Relaxed surfaces of GeMg2O4 (Fd-3m)

Miller indices refer to the conventional cell with roughly a = 8.2 Å. A slab's termination, or an adsorbate's site, needn't be the most stable one. Unless it was free, the lattice is the bulk crystal's, which may come from another functional.

A (210) slab (12 Ge, 24 Mg and 48 O atoms), relaxed in r2SCAN with the first 34 atoms held:
84
Lattice="8.2478 0 0 -4.1239 9.2213 0 0 0 25.3856" pbc="T T F"
O -0.002 3.688 10.846
Mg 2.062 3.689 10.849
O -2.064 8.302 10.848
Mg 0 8.299 10.849
O 2.064 8.297 10.849
O 4.126 3.689 10.851
Ge 3.093 6.916 11.31
O 0.002 0.921 11.768
O 4.122 0.923 11.773
Mg 6.186 0.922 11.771
O -2.064 5.53 11.772
Mg 0 5.533 11.771
O 2.064 5.535 11.77
Ge 5.155 4.15 12.232
Mg 0 2.766 12.693
O 2.064 2.764 12.694
O 6.184 2.769 12.692
Mg -2.062 7.377 12.693
O 0.002 7.378 12.695
O 4.122 7.376 12.69
Ge 3.093 1.383 13.154
Mg 0 0 13.615
O 2.064 0.003 13.614
O -0.002 4.612 13.618
Mg 2.062 4.611 13.615
O 4.126 4.61 13.612
O 2.06 9.219 13.616
Ge 1.031 7.838 14.076
O 0.002 1.845 14.54
O 4.122 1.843 14.534
Mg 6.186 1.844 14.537
O -2.06 6.452 14.538
O 2.06 6.458 14.536
Mg 4.124 6.455 14.537
O 2.112 0.862 6.927
O 0.207 5.921 7.047
Mg -1.02 4.562 7.261
Ge -1.314 8.903 7.869
Mg 1.935 2.65 7.971
O -0.146 2.982 8.001
O -2.163 7.399 8.021
O 3.86 2.906 8.127
O 2.248 7.469 8.067
Mg 4.151 7.583 8.295
Ge 1.133 6.151 8.488
O 6.186 4.577 8.937
O 0.04 9.194 8.933
Mg 4.09 4.539 9.049
O 2.05 4.712 8.956
Mg 2.133 9.209 9.001
O 0.01 0.092 9.073
Ge -1.044 3.175 9.505
Mg 4.101 1.912 9.784
O 2.027 1.826 9.903
O 6.162 1.802 9.889
Mg -2.018 6.401 9.861
O 4.15 6.439 9.928
O 0.016 6.503 9.899
Ge 1.032 0.475 10.431
Ge -1.081 5.076 14.866
O 6.174 3.736 15.344
O -0.008 8.285 15.442
O 4.095 8.195 15.484
Mg -2.103 8.406 15.547
O 2.07 3.618 15.585
Mg 4.196 3.645 15.658
Ge 0.983 2.239 16.009
O 2.108 0.985 16.419
Mg 4.113 0.961 16.37
O -0.167 5.264 16.368
Mg 1.916 5.353 16.387
O 4.037 5.586 16.472
O 6.159 0.249 16.733
Ge 2.998 8.032 16.904
Mg -0.102 7.077 17.051
O -1.902 7.454 17.236
O 4.991 2.535 17.258
O -0.171 2.574 17.332
Mg -1.616 4.035 17.292
O 1.733 6.924 17.413
Ge 5.07 6.407 17.803
Mg 6.521 1.598 17.921
O 4.004 7.748 18.337
O 5.84 5.15 18.656

A (311) slab (20 Ge, 40 Mg and 80 O atoms), relaxed in r2SCAN:
140
Lattice="10.1015 0 0 3.3672 11.1676 0 0 0 26.754" pbc="T T F"
Mg 6.105 5.772 7.434
O 6.007 1.411 7.628
O 8.463 9.439 7.628
O 0.932 1.251 7.716
O 6.808 4.077 7.718
O 7.633 6.789 7.722
O 2.571 6.837 7.752
O 1.891 3.966 7.978
O 3.606 9.609 7.964
Mg 9.64 10.801 8.216
Mg 2.616 2.255 8.376
Mg 8.432 5.059 8.355
Mg 5.143 10.639 8.376
Ge 9.589 1.662 8.479
Mg 3.293 5.077 8.496
Ge 11.218 7.303 8.49
Mg 4.151 7.912 8.493
Ge 5.987 2.776 8.632
Ge 7.664 8.331 8.632
O 3.351 0.513 9.036
O 8.405 0.519 8.966
O 4.322 3.342 8.964
O 9.277 3.304 8.971
O 5.008 6.105 8.969
O 10.105 6.066 8.973
O 5.968 8.787 8.961
O 10.935 8.917 8.974
Mg 12.664 9.931 9.54
Mg 11.016 4.253 9.603
O 7.563 5.33 10.229
O 9.229 10.926 10.22
O 1.665 2.496 10.33
O 6.783 2.554 10.257
O 2.517 5.377 10.347
O 3.321 8.09 10.333
O 8.455 8.08 10.257
O 4.201 10.965 10.313
Ge 4.175 0.263 10.547
Ge 5.888 5.84 10.566
Mg 5.048 9.162 10.846
Mg 7.542 0.75 10.86
Mg 3.377 3.528 10.851
Mg 8.412 3.563 10.91
Mg 9.24 6.332 10.914
Mg 10.077 9.18 10.868
Ge 0.865 1.257 11.296
Ge 2.529 6.856 11.314
O 4.208 1.775 11.503
O 9.26 1.777 11.495
O 5.043 4.588 11.482
O 10.101 4.567 11.488
O 5.868 7.351 11.478
O 10.93 7.366 11.492
O 6.725 10.157 11.499
O 11.779 10.158 11.487
Mg 5.894 2.784 12.076
Mg 7.572 8.384 12.075
O 2.527 3.807 12.75
O 4.2 9.393 12.739
O 1.694 1.015 12.835
O 6.731 1.008 12.763
O 7.575 3.815 12.773
O 3.371 6.595 12.837
O 8.406 6.594 12.768
O 9.255 9.402 12.758
Ge 10.948 4.312 13.043
Ge 12.621 9.902 13.042
Mg 3.375 2.022 13.375
Mg 8.422 2.011 13.374
Mg 4.209 4.822 13.377
Mg 5.043 7.623 13.379
Mg 10.097 7.634 13.38
Mg 5.893 10.406 13.377
Ge 7.571 5.333 13.711
Ge 9.266 10.911 13.712
O 5.047 3.05 13.917
O 6.724 8.63 13.919
O 9.264 0.243 13.996
O 4.218 0.252 14.015
O 10.113 3.051 13.986
O 5.891 5.837 14.004
O 10.945 5.83 13.981
O 11.788 8.637 13.991
Mg 0.846 1.261 14.679
Mg 2.523 6.861 14.678
O 2.55 2.293 15.276
O 7.589 2.279 15.262
O 3.374 5.057 15.272
O 8.418 5.078 15.266
O 4.21 7.869 15.251
O 9.259 7.868 15.259
O 5.06 10.656 15.255
O 10.108 10.654 15.267
Ge 5.889 2.788 15.44
Ge 7.553 8.387 15.459
Mg 9.28 3.313 15.84
Mg 10.107 6.081 15.844
Mg 3.37 0.483 15.908
Mg 8.443 0.465 15.886
Mg 5.041 6.117 15.904
Mg 10.977 8.894 15.894
Ge 2.53 3.805 16.188
Ge 4.243 9.381 16.207
O 5.096 1.555 16.421
O 5.901 4.268 16.407
O 6.753 7.149 16.424
O 7.584 9.847 16.441
O 10.064 1.565 16.497
O 10.956 4.314 16.525
O 11.736 7.091 16.497
O 12.658 9.886 16.534
Mg 7.503 5.392 17.151
Mg 9.222 10.882 17.214
O 5.067 9.131 17.718
O 7.584 0.727 17.78
O 2.449 0.858 17.793
O 3.41 3.54 17.785
O 8.414 3.579 17.781
O 4.096 6.303 17.79
O 9.242 6.34 17.784
O 10.114 9.126 17.788
Ge 0.754 1.314 18.122
Ge 2.431 6.869 18.122
Mg 4.267 1.732 18.261
Ge 7.302 2.342 18.264
Mg 5.125 4.568 18.259
Ge 8.931 7.983 18.275
Mg 10.087 4.586 18.4
Mg 5.802 7.39 18.378
Mg 6.642 10.174 18.378
Mg 12.246 10.011 18.538
O 4.812 0.035 18.79
O 6.527 5.679 18.776
O 5.847 2.808 19.002
O 10.886 2.856 19.032
O 11.711 5.568 19.036
O 7.486 8.393 19.038
O 10.056 0.206 19.126
O 12.512 8.234 19.126
Mg 2.312 3.873 19.32
